Relaxed surfaces of La3Pd4Ga4 (Immm)

Miller indices refer to the conventional cell with roughly a = 4.1 Å, b = 4.4 Å, c = 26.5 Å. A slab's termination, or an adsorbate's site, needn't be the most stable one. Unless it was free, the lattice is the bulk crystal's, which may come from another functional.

A (107) slab with CH3 added as an adsorbate (1 C, 32 Ga, 3 H, 24 La and 32 Pd atoms), relaxed in r2SCAN with the first 44 atoms held:
92
Lattice="8.8676 0 0 -2.2169 19.3854 0 0 0 25.1961" pbc="T T F"
Ga 0 1.841 6.872
Ga 4.434 1.841 6.872
Ga -0.001 15.552 6.925
Ga 4.433 15.552 6.925
Pd 0 4.326 6.956
Pd 4.434 4.326 6.956
Pd 2.216 10.03 6.958
Pd 6.65 10.03 6.958
La 0.002 7.688 7.342
La 4.436 7.688 7.342
La 2.217 13.268 7.275
La 6.651 13.268 7.275
La 0 18.842 7.371
La 4.433 18.842 7.371
Ga 2.217 5.246 7.481
Ga 6.651 5.246 7.481
Ga -0.001 10.881 7.61
Ga 4.433 10.881 7.61
Pd 2.216 16.576 7.671
Pd 6.65 16.576 7.671
Pd 2.217 2.699 7.837
Pd 6.651 2.699 7.837
Pd 0 1.333 9.325
Pd 4.434 1.333 9.325
Pd 2.217 6.975 9.439
Pd 6.651 6.975 9.439
Ga 0 12.608 9.543
Ga 4.434 12.608 9.543
Ga 2.217 18.244 9.651
Ga 6.651 18.244 9.651
La 0 4.621 9.899
La 4.434 4.621 9.899
La 2.217 10.224 9.971
La 6.651 10.224 9.971
La 0 15.827 10.042
La 4.434 15.827 10.042
Ga 2.217 2.204 10.29
Ga 6.651 2.204 10.29
Ga 0 7.84 10.398
Ga 4.434 7.84 10.398
Pd 2.217 13.473 10.503
Pd 6.651 13.473 10.503
Pd 0 19.115 10.617
Pd 4.434 19.115 10.617
Pd 2.218 17.654 12.097
Pd 6.651 17.684 12.099
Pd 2.232 3.861 12.279
Pd 6.639 3.855 12.281
Ga 4.439 9.447 12.307
Ga -0.005 9.309 12.435
Ga 2.212 15.164 12.412
Ga 6.656 15.187 12.417
La 4.434 1.511 12.471
La 0.001 1.544 12.581
La 2.262 6.941 12.612
La 6.606 6.932 12.596
La -0.009 12.673 12.781
La 4.444 12.707 12.772
Ga 0.01 18.577 13.059
Ga 4.426 18.581 13.058
Pd 0.006 16.097 13.332
Pd 4.429 16.099 13.325
Ga 0.003 4.563 13.389
Pd 2.213 10.286 13.418
Ga 4.435 4.496 13.488
Pd 6.65 10.228 13.474
Pd 2.215 14.769 14.845
Pd 2.228 0.979 14.891
Pd 6.646 0.978 14.894
Ga -0.004 6.697 14.886
Pd 6.652 14.751 14.857
Ga 4.446 6.469 15.228
Ga 2.219 12.213 15.193
Ga 6.646 12.172 15.214
La 6.65 17.989 15.291
La 2.219 18.153 15.335
La 4.399 9.699 15.398
Ga 4.437 2.13 15.54
Pd 6.633 7.551 15.499
La 0.026 9.769 15.502
La 2.143 4.228 15.636
La 6.733 4.221 15.63
Pd 2.231 7.467 15.59
Ga 0.005 1.97 15.654
Pd 4.438 13.15 15.665
Pd -0.006 13.152 15.666
Ga 4.416 15.648 15.784
Ga 0.018 15.653 15.791
C 0.003 3.302 17.393
H 0.01 4.411 17.399
H 0.864 2.985 17.993
H 8.001 2.998 17.988

A (107) slab with CH3 added as an adsorbate (1 C, 32 Ga, 3 H, 24 La and 32 Pd atoms), relaxed in r2SCAN with the first 44 atoms held:
92
Lattice="8.8676 0 0 -2.2169 19.3854 0 0 0 25.1961" pbc="T T F"
Ga 0 1.841 6.872
Ga 4.434 1.841 6.872
Ga -0.001 15.552 6.925
Ga 4.433 15.552 6.925
Pd 0 4.326 6.956
Pd 4.434 4.326 6.956
Pd 2.216 10.03 6.958
Pd 6.65 10.03 6.958
La 0.002 7.688 7.342
La 4.436 7.688 7.342
La 2.217 13.268 7.275
La 6.651 13.268 7.275
La 0 18.842 7.371
La 4.433 18.842 7.371
Ga 2.217 5.246 7.481
Ga 6.651 5.246 7.481
Ga -0.001 10.881 7.61
Ga 4.433 10.881 7.61
Pd 2.216 16.576 7.671
Pd 6.65 16.576 7.671
Pd 2.217 2.699 7.837
Pd 6.651 2.699 7.837
Pd 0 1.333 9.325
Pd 4.434 1.333 9.325
Pd 2.217 6.975 9.439
Pd 6.651 6.975 9.439
Ga 0 12.608 9.543
Ga 4.434 12.608 9.543
Ga 2.217 18.244 9.651
Ga 6.651 18.244 9.651
La 0 4.621 9.899
La 4.434 4.621 9.899
La 2.217 10.224 9.971
La 6.651 10.224 9.971
La 0 15.827 10.042
La 4.434 15.827 10.042
Ga 2.217 2.204 10.29
Ga 6.651 2.204 10.29
Ga 0 7.84 10.398
Ga 4.434 7.84 10.398
Pd 2.217 13.473 10.503
Pd 6.651 13.473 10.503
Pd 0 19.115 10.617
Pd 4.434 19.115 10.617
Pd 2.214 17.674 12.105
Pd 6.653 17.682 12.107
Pd 2.218 3.85 12.278
Pd 6.651 3.839 12.284
Ga 4.433 9.336 12.444
Ga 2.216 15.175 12.401
Ga 6.651 15.19 12.408
La -0.005 1.534 12.512
La 4.439 1.53 12.503
Ga -0.001 9.33 12.452
La 2.218 6.941 12.596
La 6.648 6.952 12.602
La -0.029 12.694 12.765
La 4.461 12.693 12.762
Ga 0.002 18.594 13.061
Ga 4.431 18.584 13.058
Pd 0.001 16.117 13.319
Pd 4.431 16.11 13.321
Ga 0.001 4.539 13.424
Ga 4.435 4.532 13.431
Pd 2.216 10.379 13.367
Pd 6.648 10.277 13.453
Pd 6.65 14.808 14.848
Pd 2.214 14.854 14.846
Pd 2.219 1.019 14.868
Pd 6.652 1.029 14.852
Ga 0.059 6.689 14.921
Ga 4.375 6.676 14.937
Ga 2.215 12.316 15.14
Ga 6.647 12.196 15.21
La 2.22 18.148 15.34
La 6.648 18.119 15.329
Pd 6.65 7.581 15.466
La 0.111 9.774 15.542
La 4.312 9.771 15.534
Ga 0.007 2.13 15.613
Ga 4.431 2.143 15.599
La 2.213 4.347 15.647
La 6.658 4.321 15.617
Pd -0.017 13.206 15.638
Pd 4.445 13.208 15.634
Pd 2.219 7.557 15.842
Ga -0.005 15.705 15.788
Ga 4.436 15.705 15.79
H 2.206 10.318 17.236
C 2.199 9.214 17.399
H 1.332 9.036 18.051
H 3.056 9.026 18.061

A (114) slab (16 Ga, 12 La and 16 Pd atoms), relaxed in r2SCAN with the first 22 atoms held:
44
Lattice="6.0475 0 0 2.5699 14.3166 0 0 0 25.4347" pbc="T T F"
Ga 2.079 3.945 10.555
Ga 6.501 8.076 10.811
La 5.103 5.149 11.114
Pd 4.876 12.204 11.066
Pd 0.681 2.026 11.326
Pd 3.705 2.13 11.374
La 3.478 9.236 11.35
Pd 2.079 6.269 11.634
La 7.9 13.323 11.586
Ga 6.501 10.397 11.889
Ga 2.306 0.211 12.145
Ga 5.33 2.675 13.289
Ga 3.705 6.806 13.546
La 2.306 3.879 13.849
Pd 2.079 10.934 13.801
Pd 3.931 0.756 14.06
Pd 0.908 0.86 14.109
La 6.728 7.966 14.085
La 5.103 12.053 14.321
Pd 5.33 4.999 14.369
Ga 3.705 9.127 14.624
Ga 8.127 13.258 14.88
Ga 5.029 5.361 7.826
Ga 3.163 9.363 8.162
La 1.971 6.447 8.501
Pd 6.583 3.591 8.647
Pd 3.631 3.555 8.693
La 6.258 10.528 8.67
Pd 7.652 13.562 8.711
Pd 4.946 7.671 8.802
La 2.123 0.492 8.972
Ga 3.24 11.705 9.098
Ga 5.139 1.668 9.343
Ga 2.497 1.218 16.092
Ga 6.966 5.498 16.336
La 5.513 2.394 16.463
Pd 5.26 9.532 16.633
Pd 2.554 3.641 16.724
Pd 6.575 13.648 16.742
La 3.948 6.675 16.764
Pd 3.622 13.612 16.787
La 2.188 10.756 16.933
Ga 7.043 7.84 17.272
Ga 5.177 11.841 17.608

A (114) slab with C added as an adsorbate (1 C, 16 Ga, 12 La and 16 Pd atoms), relaxed in r2SCAN with the first 22 atoms held:
45
Lattice="6.0475 0 0 2.5699 14.3166 0 0 0 25.4347" pbc="T T F"
Ga 5.029 5.361 6.576
Ga 3.163 9.363 6.912
La 1.971 6.447 7.251
Pd 3.631 3.555 7.443
Pd 6.583 3.591 7.397
La 6.258 10.528 7.42
Pd 7.652 13.562 7.461
Pd 4.946 7.671 7.552
La 2.123 0.492 7.722
Ga 3.24 11.705 7.848
Ga 5.139 1.668 8.093
Ga 2.079 3.945 9.305
Ga 6.501 8.076 9.561
Pd 4.876 12.204 9.816
La 5.103 5.149 9.864
Pd 0.681 2.026 10.076
Pd 3.705 2.13 10.124
La 3.478 9.236 10.1
La 7.9 13.323 10.336
Pd 2.079 6.269 10.384
Ga 6.501 10.397 10.639
Ga 2.306 0.211 10.895
Ga 5.324 2.723 12.069
Ga 3.818 6.762 12.284
La 2.245 3.903 12.585
Pd 2.092 10.856 12.596
Pd 3.957 0.778 12.749
Pd 0.93 0.942 12.85
La 6.736 7.836 12.763
La 5.086 12.018 13.051
Pd 5.171 4.898 13.343
Ga 3.694 9.022 13.505
Ga 8.133 13.268 13.532
Ga 2.655 1.437 14.781
Pd 3.027 3.908 15.31
C 5.082 4.577 15.424
Pd 5.338 9.627 15.382
Pd 3.741 13.74 15.355
Pd 6.612 13.738 15.408
Ga 6.963 5.298 15.466
La 5.774 2.264 15.566
La 2.201 10.842 15.671
La 4.078 6.798 15.848
Ga 7.144 7.905 15.88
Ga 5.184 11.957 16.308

A (114) slab with C added as an adsorbate (1 C, 16 Ga, 12 La and 16 Pd atoms), relaxed in r2SCAN with the first 22 atoms held:
45
Lattice="6.0475 0 0 2.5699 14.3166 0 0 0 25.4347" pbc="T T F"
Ga 5.029 5.361 6.576
Ga 3.163 9.363 6.912
La 1.971 6.447 7.251
Pd 3.631 3.555 7.443
Pd 6.583 3.591 7.397
La 6.258 10.528 7.42
Pd 7.652 13.562 7.461
Pd 4.946 7.671 7.552
La 2.123 0.492 7.722
Ga 3.24 11.705 7.848
Ga 5.139 1.668 8.093
Ga 2.079 3.945 9.305
Ga 6.501 8.076 9.561
Pd 4.876 12.204 9.816
La 5.103 5.149 9.864
Pd 0.681 2.026 10.076
Pd 3.705 2.13 10.124
La 3.478 9.236 10.1
La 7.9 13.323 10.336
Pd 2.079 6.269 10.384
Ga 6.501 10.397 10.639
Ga 2.306 0.211 10.895
Ga 5.325 2.74 12.028
Ga 3.823 6.772 12.262
Pd 2.102 10.919 12.514
La 2.29 3.856 12.576
Pd 3.916 0.789 12.763
Pd 0.846 0.863 12.824
La 6.767 7.971 12.877
La 5.037 12.041 13.108
Pd 5.209 4.916 13.393
Ga 3.662 9.056 13.53
Ga 8.05 13.234 13.577
Ga 2.46 1.238 14.778
C 2.273 8.318 14.902
La 5.468 2.303 15.214
Ga 6.859 5.426 15.223
Pd 2.555 3.674 15.391
Pd 5.195 9.671 15.474
Pd 3.554 13.672 15.474
Pd 6.526 13.681 15.451
La 3.837 6.675 15.686
La 2.105 10.676 15.716
Ga 6.797 7.835 16.121
Ga 5.09 11.956 16.397

A (114) slab (16 Ga, 12 La and 16 Pd atoms), relaxed in r2SCAN with the first 22 atoms held:
44
Lattice="6.0475 0 0 2.5699 14.3166 0 0 0 25.4347" pbc="T T F"
Ga 5.029 5.361 6.576
Ga 3.163 9.363 6.912
La 1.971 6.447 7.251
Pd 3.631 3.555 7.443
Pd 6.583 3.591 7.397
La 6.258 10.528 7.42
Pd 7.652 13.562 7.461
Pd 4.946 7.671 7.552
La 2.123 0.492 7.722
Ga 3.24 11.705 7.848
Ga 5.139 1.668 8.093
Ga 2.079 3.945 9.305
Ga 6.501 8.076 9.561
Pd 4.876 12.204 9.816
La 5.103 5.149 9.864
Pd 0.681 2.026 10.076
Pd 3.705 2.13 10.124
La 3.478 9.236 10.1
La 7.9 13.323 10.336
Pd 2.079 6.269 10.384
Ga 6.501 10.397 10.639
Ga 2.306 0.211 10.895
Ga 5.353 2.72 12.034
Ga 3.824 6.772 12.281
La 2.335 3.858 12.608
Pd 2.096 10.895 12.58
Pd 3.927 0.8 12.767
Pd 0.899 0.883 12.843
La 6.792 7.946 12.753
La 5.082 12.051 13.104
Pd 5.317 4.926 13.355
Ga 3.76 9.095 13.428
Ga 8.092 13.269 13.572
Ga 2.513 1.232 14.814
Ga 1.028 5.506 15.134
La 5.541 2.376 15.229
Pd 5.343 9.571 15.376
Pd 2.672 3.655 15.451
Pd 3.618 13.628 15.49
Pd 6.583 13.661 15.473
La 4.05 6.706 15.552
La 2.203 10.794 15.676
Ga 7.152 7.878 15.965
Ga 5.177 11.876 16.37

A (114) slab with CH3 added as an adsorbate (1 C, 16 Ga, 3 H, 12 La and 16 Pd atoms), relaxed in r2SCAN with the first 22 atoms held:
48
Lattice="6.0475 0 0 2.5699 14.3166 0 0 0 25.4347" pbc="T T F"
Ga 5.029 5.361 6.576
Ga 3.163 9.363 6.912
La 1.971 6.447 7.251
Pd 3.631 3.555 7.443
Pd 6.583 3.591 7.397
La 6.258 10.528 7.42
Pd 7.652 13.562 7.461
Pd 4.946 7.671 7.552
La 2.123 0.492 7.722
Ga 3.24 11.705 7.848
Ga 5.139 1.668 8.093
Ga 2.079 3.945 9.305
Ga 6.501 8.076 9.561
Pd 4.876 12.204 9.816
La 5.103 5.149 9.864
Pd 0.681 2.026 10.076
Pd 3.705 2.13 10.124
La 3.478 9.236 10.1
La 7.9 13.323 10.336
Pd 2.079 6.269 10.384
Ga 6.501 10.397 10.639
Ga 2.306 0.211 10.895
Ga 5.354 2.724 12.027
Ga 3.854 6.785 12.255
La 2.342 3.869 12.609
Pd 2.099 10.896 12.565
Pd 3.929 0.809 12.777
Pd 0.894 0.877 12.846
La 6.822 7.95 12.802
La 5.074 12.065 13.097
Pd 5.355 4.943 13.348
Ga 3.8 9.11 13.388
Ga 8.089 13.255 13.57
Ga 2.501 1.223 14.824
La 5.535 2.404 15.21
Ga 1.038 5.488 15.159
Pd 5.402 9.57 15.343
Pd 2.714 3.657 15.453
La 4.041 6.71 15.532
Pd 3.614 13.603 15.49
Pd 6.593 13.666 15.471
La 2.217 10.724 15.651
Ga 7.07 7.807 16.09
Ga 5.199 11.86 16.343
H 3.51 8.781 17.206
C 2.543 8.309 17.484
H 2.794 7.42 18.076
H 2.071 8.986 18.204

A (114) slab with CH3 added as an adsorbate (1 C, 16 Ga, 3 H, 12 La and 16 Pd atoms), relaxed in r2SCAN with the first 22 atoms held:
48
Lattice="6.0475 0 0 2.5699 14.3166 0 0 0 25.4347" pbc="T T F"
Ga 5.029 5.361 6.576
Ga 3.163 9.363 6.912
La 1.971 6.447 7.251
Pd 3.631 3.555 7.443
Pd 6.583 3.591 7.397
La 6.258 10.528 7.42
Pd 7.652 13.562 7.461
Pd 4.946 7.671 7.552
La 2.123 0.492 7.722
Ga 3.24 11.705 7.848
Ga 5.139 1.668 8.093
Ga 2.079 3.945 9.305
Ga 6.501 8.076 9.561
Pd 4.876 12.204 9.816
La 5.103 5.149 9.864
Pd 0.681 2.026 10.076
Pd 3.705 2.13 10.124
La 3.478 9.236 10.1
La 7.9 13.323 10.336
Pd 2.079 6.269 10.384
Ga 6.501 10.397 10.639
Ga 2.306 0.211 10.895
Ga 5.356 2.676 12.053
La 2.349 3.735 12.527
Ga 3.51 6.693 12.535
La 6.556 7.958 12.705
Pd 2.012 10.858 12.659
Pd 3.927 0.78 12.808
Pd 0.925 0.873 12.874
La 5.083 11.943 13.089
Pd 5.358 4.977 13.249
Ga 8.12 13.239 13.566
Ga 3.473 9.016 13.74
Ga 2.588 1.438 14.849
Ga 1.348 5.629 14.762
La 5.678 2.634 15.269
Pd 5.463 9.658 15.291
Pd 3.749 13.746 15.387
Pd 6.685 13.843 15.45
Pd 2.878 3.817 15.634
La 4.272 6.613 15.66
Ga 7.475 8.05 15.685
La 2.31 10.999 15.866
Ga 5.303 12.014 16.299
H 5.517 4.651 17.128
C 4.483 4.245 17.228
H 4.607 3.319 17.81
H 3.98 4.915 17.943

A (107) slab with H added as an adsorbate (32 Ga, 1 H, 24 La and 32 Pd atoms), relaxed in r2SCAN with the first 44 atoms held:
89
Lattice="8.8676 0 0 -2.2169 19.3854 0 0 0 25.1961" pbc="T T F"
Ga 0 1.841 6.872
Ga 4.434 1.841 6.872
Ga -0.001 15.552 6.925
Ga 4.433 15.552 6.925
Pd 0 4.326 6.956
Pd 4.434 4.326 6.956
Pd 2.216 10.03 6.958
Pd 6.65 10.03 6.958
La 0.002 7.688 7.342
La 4.436 7.688 7.342
La 2.217 13.268 7.275
La 6.651 13.268 7.275
La 0 18.842 7.371
La 4.433 18.842 7.371
Ga 2.217 5.246 7.481
Ga 6.651 5.246 7.481
Ga -0.001 10.881 7.61
Ga 4.433 10.881 7.61
Pd 2.216 16.576 7.671
Pd 6.65 16.576 7.671
Pd 2.217 2.699 7.837
Pd 6.651 2.699 7.837
Pd 0 1.333 9.325
Pd 4.434 1.333 9.325
Pd 2.217 6.975 9.439
Pd 6.651 6.975 9.439
Ga 0 12.608 9.543
Ga 4.434 12.608 9.543
Ga 2.217 18.244 9.651
Ga 6.651 18.244 9.651
La 0 4.621 9.899
La 4.434 4.621 9.899
La 2.217 10.224 9.971
La 6.651 10.224 9.971
La 0 15.827 10.042
La 4.434 15.827 10.042
Ga 2.217 2.204 10.29
Ga 6.651 2.204 10.29
Ga 0 7.84 10.398
Ga 4.434 7.84 10.398
Pd 2.217 13.473 10.503
Pd 6.651 13.473 10.503
Pd 0 19.115 10.617
Pd 4.434 19.115 10.617
Pd 2.22 17.675 12.106
Pd 6.649 17.67 12.104
Pd 2.218 3.823 12.29
Pd 6.652 3.847 12.284
Ga 0.01 9.343 12.427
Ga 4.425 9.337 12.435
Ga 2.218 15.184 12.409
Ga 6.65 15.173 12.404
La 0.004 1.524 12.503
La 4.43 1.525 12.509
La 2.216 6.923 12.579
La 6.653 6.927 12.597
La 0.022 12.695 12.764
La 4.413 12.696 12.766
Ga -0.001 18.575 13.055
Ga 4.437 18.587 13.06
Pd -0.002 16.102 13.323
Pd 4.436 16.11 13.322
Ga 0.001 4.521 13.441
Ga 4.435 4.525 13.437
Pd 6.651 10.357 13.377
Pd 2.217 10.26 13.462
Pd 6.651 14.834 14.848
Pd 2.219 1.013 14.853
Pd 6.653 1.006 14.868
Pd 2.218 14.802 14.85
Ga -0.034 6.65 14.963
Ga 4.47 6.658 14.953
Ga 2.217 12.194 15.208
Ga 6.651 12.286 15.173
La 2.216 18.111 15.33
La 6.654 18.134 15.338
Pd 2.218 7.631 15.375
La -0.12 9.775 15.526
La 4.553 9.778 15.531
Ga -0.007 2.126 15.6
Ga 4.446 2.116 15.609
La 2.222 4.293 15.623
Pd 0.013 13.2 15.633
Pd 4.422 13.2 15.635
La 6.649 4.346 15.669
Pd 6.653 7.515 15.791
Ga 0.004 15.696 15.792
Ga 4.432 15.698 15.79
H 6.649 8.996 16.786

A (107) slab with H added as an adsorbate (32 Ga, 1 H, 24 La and 32 Pd atoms), relaxed in r2SCAN with the first 44 atoms held:
89
Lattice="8.8676 0 0 -2.2169 19.3854 0 0 0 25.1961" pbc="T T F"
Ga 0 1.841 6.872
Ga 4.434 1.841 6.872
Ga -0.001 15.552 6.925
Ga 4.433 15.552 6.925
Pd 0 4.326 6.956
Pd 4.434 4.326 6.956
Pd 2.216 10.03 6.958
Pd 6.65 10.03 6.958
La 0.002 7.688 7.342
La 4.436 7.688 7.342
La 2.217 13.268 7.275
La 6.651 13.268 7.275
La 0 18.842 7.371
La 4.433 18.842 7.371
Ga 2.217 5.246 7.481
Ga 6.651 5.246 7.481
Ga -0.001 10.881 7.61
Ga 4.433 10.881 7.61
Pd 2.216 16.576 7.671
Pd 6.65 16.576 7.671
Pd 2.217 2.699 7.837
Pd 6.651 2.699 7.837
Pd 0 1.333 9.325
Pd 4.434 1.333 9.325
Pd 2.217 6.975 9.439
Pd 6.651 6.975 9.439
Ga 0 12.608 9.543
Ga 4.434 12.608 9.543
Ga 2.217 18.244 9.651
Ga 6.651 18.244 9.651
La 0 4.621 9.899
La 4.434 4.621 9.899
La 2.217 10.224 9.971
La 6.651 10.224 9.971
La 0 15.827 10.042
La 4.434 15.827 10.042
Ga 2.217 2.204 10.29
Ga 6.651 2.204 10.29
Ga 0 7.84 10.398
Ga 4.434 7.84 10.398
Pd 2.217 13.473 10.503
Pd 6.651 13.473 10.503
Pd 0 19.115 10.617
Pd 4.434 19.115 10.617
Pd 2.218 17.656 12.099
Pd 6.651 17.679 12.102
Pd 6.637 3.848 12.286
Pd 2.234 3.856 12.284
Ga 4.444 9.407 12.346
Ga -0.011 9.332 12.414
Ga 2.214 15.165 12.412
Ga 6.654 15.181 12.419
La 0.001 1.526 12.547
La 4.434 1.515 12.476
La 2.246 6.932 12.61
La 6.623 6.921 12.589
La -0.009 12.676 12.776
La 4.442 12.696 12.771
Ga 0.01 18.581 13.062
Ga 4.425 18.581 13.062
Pd 0.005 16.099 13.329
Pd 4.429 16.098 13.327
Ga 0.002 4.546 13.393
Pd 2.214 10.273 13.43
Ga 4.436 4.496 13.496
Pd 6.651 10.228 13.482
Pd 2.216 14.779 14.847
Pd 2.235 0.982 14.897
Pd 6.64 0.979 14.899
Ga -0.007 6.658 14.943
Pd 6.65 14.764 14.86
Ga 4.45 6.532 15.155
Ga 2.217 12.22 15.194
Ga 6.648 12.182 15.213
La 6.651 18 15.301
La 2.218 18.163 15.341
La 4.4 9.733 15.435
Ga 4.435 2.151 15.54
Pd 6.64 7.592 15.462
La 0.027 9.764 15.49
Ga 0.007 1.946 15.623
Pd 2.228 7.486 15.578
La 6.742 4.234 15.651
La 2.134 4.251 15.661
Pd -0.006 13.163 15.657
Pd 4.437 13.161 15.657
Ga 0.018 15.663 15.79
Ga 4.416 15.661 15.788
H 0.003 3.344 16.657

A (107) slab with S added as an adsorbate (32 Ga, 24 La, 32 Pd and 1 S atoms), relaxed in r2SCAN with the first 44 atoms held:
89
Lattice="8.8676 0 0 -2.2169 19.3854 0 0 0 25.1961" pbc="T T F"
Ga 0 1.841 6.872
Ga 4.434 1.841 6.872
Ga -0.001 15.552 6.925
Ga 4.433 15.552 6.925
Pd 0 4.326 6.956
Pd 4.434 4.326 6.956
Pd 2.216 10.03 6.958
Pd 6.65 10.03 6.958
La 0.002 7.688 7.342
La 4.436 7.688 7.342
La 2.217 13.268 7.275
La 6.651 13.268 7.275
La 0 18.842 7.371
La 4.433 18.842 7.371
Ga 2.217 5.246 7.481
Ga 6.651 5.246 7.481
Ga -0.001 10.881 7.61
Ga 4.433 10.881 7.61
Pd 2.216 16.576 7.671
Pd 6.65 16.576 7.671
Pd 2.217 2.699 7.837
Pd 6.651 2.699 7.837
Pd 0 1.333 9.325
Pd 4.434 1.333 9.325
Pd 2.217 6.975 9.439
Pd 6.651 6.975 9.439
Ga 0 12.608 9.543
Ga 4.434 12.608 9.543
Ga 2.217 18.244 9.651
Ga 6.651 18.244 9.651
La 0 4.621 9.899
La 4.434 4.621 9.899
La 2.217 10.224 9.971
La 6.651 10.224 9.971
La 0 15.827 10.042
La 4.434 15.827 10.042
Ga 2.217 2.204 10.29
Ga 6.651 2.204 10.29
Ga 0 7.84 10.398
Ga 4.434 7.84 10.398
Pd 2.217 13.473 10.503
Pd 6.651 13.473 10.503
Pd 0 19.115 10.617
Pd 4.434 19.115 10.617
Pd 2.217 17.644 12.099
Pd 6.652 17.683 12.095
Pd 2.232 3.819 12.303
Pd 6.637 3.819 12.304
Ga 4.437 9.42 12.344
La 4.434 1.489 12.438
Ga 2.212 15.154 12.409
Ga 6.656 15.18 12.427
Ga -0.002 9.278 12.475
La -0.001 1.544 12.622
La 2.266 6.892 12.566
La 6.602 6.888 12.562
La -0.008 12.663 12.767
La 4.443 12.701 12.757
Ga 0.01 18.558 13.061
Ga 4.426 18.559 13.061
Pd 0.008 16.084 13.337
Pd 4.427 16.083 13.332
Ga 0.002 4.571 13.387
Ga 4.434 4.457 13.54
Pd 2.216 10.226 13.47
Pd 6.65 10.208 13.484
Ga -0.001 6.757 14.836
Pd 2.217 14.765 14.842
Pd 2.244 1 14.853
Pd 6.625 0.998 14.857
Pd 6.654 14.755 14.872
Ga 4.437 6.539 15.137
Ga 2.22 12.21 15.177
Ga 6.649 12.178 15.202
La 6.652 17.908 15.289
La 2.219 18.178 15.349
Pd 2.239 7.602 15.433
Pd 6.629 7.62 15.406
Ga 4.435 2.214 15.453
La 0.013 9.809 15.549
La 4.422 9.754 15.45
Pd 4.438 13.156 15.649
Ga 0.002 1.824 15.746
Pd -0.003 13.157 15.651
La 2.078 4.282 15.774
La 6.792 4.28 15.772
Ga 0.039 15.653 15.803
Ga 4.398 15.651 15.797
S 0 3.426 17.449

A (114) slab with H added as an adsorbate (16 Ga, 1 H, 12 La and 16 Pd atoms), relaxed in r2SCAN with the first 22 atoms held:
45
Lattice="6.0475 0 0 2.5699 14.3166 0 0 0 25.4347" pbc="T T F"
Ga 5.029 5.361 6.576
Ga 3.163 9.363 6.912
La 1.971 6.447 7.251
Pd 3.631 3.555 7.443
Pd 6.583 3.591 7.397
La 6.258 10.528 7.42
Pd 7.652 13.562 7.461
Pd 4.946 7.671 7.552
La 2.123 0.492 7.722
Ga 3.24 11.705 7.848
Ga 5.139 1.668 8.093
Ga 2.079 3.945 9.305
Ga 6.501 8.076 9.561
Pd 4.876 12.204 9.816
La 5.103 5.149 9.864
Pd 0.681 2.026 10.076
Pd 3.705 2.13 10.124
La 3.478 9.236 10.1
La 7.9 13.323 10.336
Pd 2.079 6.269 10.384
Ga 6.501 10.397 10.639
Ga 2.306 0.211 10.895
Ga 5.357 2.74 12.03
Ga 3.845 6.773 12.279
La 2.345 3.87 12.612
Pd 2.112 10.887 12.558
Pd 3.942 0.806 12.771
Pd 0.895 0.881 12.844
La 6.822 7.922 12.763
La 5.09 12.077 13.101
Ga 3.873 9.135 13.317
Pd 5.357 4.947 13.371
Ga 8.099 13.246 13.567
Ga 2.513 1.216 14.822
La 5.544 2.396 15.209
Ga 1.044 5.489 15.189
Pd 2.717 3.653 15.433
Pd 5.356 9.553 15.37
Pd 3.619 13.595 15.485
Pd 6.591 13.644 15.462
La 4.029 6.743 15.571
La 2.216 10.668 15.631
Ga 6.962 7.786 16.149
Ga 5.189 11.845 16.341
H 2.419 8.337 16.68

A (114) slab with H added as an adsorbate (16 Ga, 1 H, 12 La and 16 Pd atoms), relaxed in r2SCAN with the first 22 atoms held:
45
Lattice="6.0475 0 0 2.5699 14.3166 0 0 0 25.4347" pbc="T T F"
Ga 5.029 5.361 6.576
Ga 3.163 9.363 6.912
La 1.971 6.447 7.251
Pd 3.631 3.555 7.443
Pd 6.583 3.591 7.397
La 6.258 10.528 7.42
Pd 7.652 13.562 7.461
Pd 4.946 7.671 7.552
La 2.123 0.492 7.722
Ga 3.24 11.705 7.848
Ga 5.139 1.668 8.093
Ga 2.079 3.945 9.305
Ga 6.501 8.076 9.561
Pd 4.876 12.204 9.816
La 5.103 5.149 9.864
Pd 0.681 2.026 10.076
Pd 3.705 2.13 10.124
La 3.478 9.236 10.1
La 7.9 13.323 10.336
Pd 2.079 6.269 10.384
Ga 6.501 10.397 10.639
Ga 2.306 0.211 10.895
Ga 5.352 2.681 12.049
Ga 3.779 6.772 12.3
La 2.347 3.823 12.62
Pd 2.103 10.878 12.587
Pd 3.922 0.791 12.797
Pd 0.906 0.861 12.843
La 6.796 7.955 12.755
La 5.087 12.041 13.083
Pd 5.359 4.959 13.198
Ga 3.782 9.086 13.452
Ga 8.099 13.256 13.568
Ga 2.517 1.313 14.821
Ga 1.057 5.489 15.023
La 5.604 2.492 15.297
Pd 5.385 9.573 15.379
Pd 3.661 13.657 15.442
Pd 6.6 13.719 15.449
Pd 2.698 3.685 15.628
La 4.072 6.574 15.572
La 2.218 10.807 15.679
Ga 7.172 7.841 15.931
Ga 5.21 11.907 16.335
H 4.173 4.208 16.482

A (114) slab with H added as an adsorbate (16 Ga, 1 H, 12 La and 16 Pd atoms), relaxed in r2SCAN with the first 22 atoms held:
45
Lattice="6.0475 0 0 2.5699 14.3166 0 0 0 25.4347" pbc="T T F"
Ga 5.029 5.361 6.576
Ga 3.163 9.363 6.912
La 1.971 6.447 7.251
Pd 3.631 3.555 7.443
Pd 6.583 3.591 7.397
La 6.258 10.528 7.42
Pd 7.652 13.562 7.461
Pd 4.946 7.671 7.552
La 2.123 0.492 7.722
Ga 3.24 11.705 7.848
Ga 5.139 1.668 8.093
Ga 2.079 3.945 9.305
Ga 6.501 8.076 9.561
Pd 4.876 12.204 9.816
La 5.103 5.149 9.864
Pd 0.681 2.026 10.076
Pd 3.705 2.13 10.124
La 3.478 9.236 10.1
La 7.9 13.323 10.336
Pd 2.079 6.269 10.384
Ga 6.501 10.397 10.639
Ga 2.306 0.211 10.895
Ga 5.353 2.681 12.043
Ga 3.768 6.792 12.289
La 2.335 3.863 12.587
Pd 2.056 10.86 12.614
Pd 3.921 0.786 12.781
La 6.719 7.905 12.755
Pd 0.91 0.873 12.865
La 5.062 11.97 13.094
Pd 5.348 4.953 13.212
Ga 3.581 8.999 13.601
Ga 8.092 13.248 13.559
Ga 2.542 1.266 14.83
Ga 7.023 5.456 15.214
La 5.59 2.516 15.278
Pd 2.75 3.687 15.401
Pd 5.364 9.568 15.359
Pd 3.652 13.656 15.449
Pd 6.62 13.698 15.466
La 4.113 6.585 15.582
La 2.221 10.856 15.751
Ga 7.264 7.94 15.868
H 5.806 4.887 16.329
Ga 5.204 11.907 16.334
